Relaxed structures: In0.5625Ga0.4375As/In0.25Al0.4375Ga0.3125As0.8125P0.1875 on In0.375Al0.625As(001)

Each layer is strained to the substrate's lattice, and an alloy is one quasirandom cell.

Bulk In0.25Al0.4375Ga0.3125As0.8125P0.1875, strained in its (001) plane (7 Al, 13 As, 5 Ga, 4 In and 3 P atoms), relaxed in r2SCAN+rVV10:
32
Lattice="8.235 0 0 0 8.235 0 0 0 11.2511" pbc="T T T"
In 0.062 0.019 0.703
Ga 4.055 0.016 0.711
Al 0.026 4.101 0.662
Al 4.093 4.1 0.669
As 6.179 4.019 1.974
As 6.081 0.094 2.114
As 2.059 4.117 2.066
P 2.158 0.002 2.191
Al 2.079 2.058 3.46
Al 6.162 2.109 3.511
In 6.166 6.128 3.516
Al 2.08 6.18 3.456
As 0.023 2.15 4.845
As 4.1 2.164 4.873
As 0.126 6.088 4.929
As 4.002 6.083 4.955
In 0.058 0.019 6.383
In 4.061 0.022 6.389
Al 0.076 4.102 6.369
Ga 4.046 4.106 6.38
P 2.07 4.098 7.745
As 6.164 4.117 7.71
P 2.057 0.001 7.93
As 6.177 0 7.895
Al 2.072 2.088 9.093
Ga 2.071 6.129 9.108
Ga 6.152 2.098 9.174
Ga 6.155 6.137 9.175
As 0.029 2.16 10.449
As 4.076 2.064 10.536
As 0.015 6.081 10.484
As 4.093 6.169 10.565

A superlattice of the two layers (12 Al, 44 As, 17 Ga, 19 In and 4 P atoms), relaxed in r2SCAN:
96
Lattice="8.235 0 0 0 8.235 0 0 0 34.7837" pbc="T T T"
In 0.009 4.102 0.729
In 4.123 0.013 0.831
In 8.23 0.01 0.817
Ga 4.107 4.113 0.797
As 2.136 4.169 2.241
As 6.102 4.112 2.256
As 6.18 0.014 2.442
As 2.054 8.165 2.406
Ga 2.07 6.113 3.729
Ga 6.167 6.12 3.716
In 2.069 2.107 3.834
Ga 6.164 2.123 3.751
As 4.126 6.081 5.115
As 8.229 6.071 5.101
As 8.106 2.164 5.246
As 4.246 2.157 5.264
Ga 4.16 4.166 6.653
Ga 8.192 4.164 6.651
In 4.16 8.192 6.666
In 8.185 8.193 6.669
As 2.06 4.129 7.97
As 6.175 4.23 8.099
As 2.065 0.011 8.186
As 6.161 8.132 8.314
In 2.08 2.138 9.679
In 6.16 2.126 9.686
In 2.079 6.118 9.672
Ga 6.165 6.116 9.676
As 8.129 6.137 11.111
As 0.003 2.081 11.243
As 4.232 6.063 11.183
As 4.12 2.182 11.318
Ga 4.167 4.17 12.749
In 4.158 8.196 12.713
In 8.183 8.182 12.728
In 8.186 4.157 12.795
As 2.176 4.253 14.17
As 2.06 8.1 14.243
As 6.055 4.127 14.334
As 6.163 8.231 14.387
In 2.095 2.078 15.613
Ga 6.12 2.067 15.733
Ga 2.103 6.155 15.713
Ga 6.13 6.172 15.749
As 8.171 2.152 17.072
As 0.01 6.084 17.052
As 4.158 2.034 17.213
As 4.104 6.196 17.191
Al 0.004 4.113 18.508
Al 4.11 4.111 18.534
In 0.041 0.002 18.562
Ga 4.071 0.003 18.624
As 6.182 4.035 19.858
As 2.052 4.115 19.905
As 6.093 0.082 20.022
P 2.143 0.001 20.056
Al 2.074 2.061 21.321
Al 2.076 6.173 21.318
Al 6.166 2.115 21.385
In 6.171 6.122 21.422
As 0.026 2.153 22.72
As 4.095 2.164 22.74
As 0.138 6.085 22.814
As 3.99 6.08 22.832
Al 0.08 4.1 24.247
In 0.058 0.022 24.26
In 4.06 0.023 24.264
Ga 4.041 4.102 24.257
P 2.066 4.094 25.623
As 6.168 4.115 25.584
P 2.057 0 25.811
As 6.178 8.233 25.779
Al 2.07 2.088 26.971
Ga 2.069 6.125 26.99
Ga 6.16 2.102 27.058
Ga 6.162 6.129 27.06
As 0.038 2.162 28.343
As 4.074 2.076 28.404
As 0.021 6.075 28.383
As 4.092 6.157 28.44
In 0.074 0.02 29.848
Ga 4.053 0.019 29.804
Al 0.036 4.096 29.822
Al 4.088 4.096 29.811
As 6.174 4.009 31.117
As 6.059 0.101 31.205
As 2.071 4.115 31.243
P 2.193 0.002 31.316
Al 2.107 2.033 32.619
Al 6.137 2.082 32.638
In 6.141 6.148 32.612
Al 2.116 6.203 32.614
As 0.007 2.024 33.924
As 0.103 6.206 33.991
As 4.116 2.153 34.077
As 4.035 6.089 34.14
